Relaxed structures: Y4PtGa3

In Y4PtGa3, every Pt atom was replaced by Ni or Pd. Each began in the structure of Y4PtGa3, and the atoms and the lattice relaxed within its symmetry.

Y4NiGa3 (Imm2), relaxed in PBEsol:
{"group": "Imm2", "cell": {"a": 3.934, "b": 4.261, "c": 21.224}, "sites": [["Ga", "2a", 0, 0, 0.1416], ["Ga", "2b", 0, 0.5, 0.3952], ["Ga", "2b", 0, 0.5, 0.7187], ["Ni", "2a", 0, 0, 0.4625], ["Y", "2a", 0, 0, 0.6036], ["Y", "2a", 0, 0, 0.9995], ["Y", "2b", 0, 0.5, 0.2508], ["Y", "2b", 0, 0.5, 0.8647]]}

Y4PdGa3 (Imm2), relaxed in PBEsol:
{"group": "Imm2", "cell": {"a": 3.909, "b": 4.323, "c": 21.587}, "sites": [["Ga", "2a", 0, 0, 0.1419], ["Ga", "2b", 0, 0.5, 0.3903], ["Ga", "2b", 0, 0.5, 0.7184], ["Pd", "2a", 0, 0, 0.4672], ["Y", "2a", 0, 0, 0.0001], ["Y", "2a", 0, 0, 0.6069], ["Y", "2b", 0, 0.5, 0.2499], ["Y", "2b", 0, 0.5, 0.8617]]}

Y4NiGa3 (Imm2), held on the lattice of Y4PtGa3, relaxed in r2SCAN:
{"group": "Imm2", "cell": {"a": 3.965, "b": 4.34, "c": 21.802}, "sites": [["Ga", "2a", 0, 0, 0.1425], ["Ga", "2b", 0, 0.5, 0.3943], ["Ga", "2b", 0, 0.5, 0.7178], ["Ni", "2a", 0, 0, 0.4625], ["Y", "2a", 0, 0, 0.6054], ["Y", "2a", 0, 0, 0.9988], ["Y", "2b", 0, 0.5, 0.2497], ["Y", "2b", 0, 0.5, 0.8655]]}

Y4NiGa3 (Imm2), held on the lattice of Y4PtGa3, relaxed in PBEsol:
{"group": "Imm2", "cell": {"a": 3.923, "b": 4.3, "c": 21.539}, "sites": [["Ga", "2a", 0, 0, 0.1417], ["Ga", "2b", 0, 0.5, 0.395], ["Ga", "2b", 0, 0.5, 0.7187], ["Ni", "2a", 0, 0, 0.4622], ["Y", "2a", 0, 0, 0.6042], ["Y", "2a", 0, 0, 0.9993], ["Y", "2b", 0, 0.5, 0.2504], ["Y", "2b", 0, 0.5, 0.8651]]}
